Relaxed structures from a DFT study of a free-standing 0.73 nm thick (110) film of Au (Fm-3m); 5 atomic layers

They can include metastable forms, forms that only their symmetry keeps from distorting, and reference structures, such as a clean host or a free molecule. Many lattices were held, and may come from another functional.

A film (5 Au atoms), relaxed in PBEsol:
5
Lattice="2.9184 0 0 0 4.1272 0 0 0 20.8" pbc="T T F"
Au 0 0 7.649
Au 1.459 2.064 8.888
Au 0 0 10.4
Au 1.459 2.064 11.912
Au 0 0 13.151

A film (5 Au atoms), relaxed in r2SCAN:
5
Lattice="2.9184 0 0 0 4.1272 0 0 0 20.8" pbc="T T F"
Au 0 0 7.576
Au 1.459 2.064 8.866
Au 0 0 10.4
Au 1.459 2.064 11.934
Au 0 0 13.224
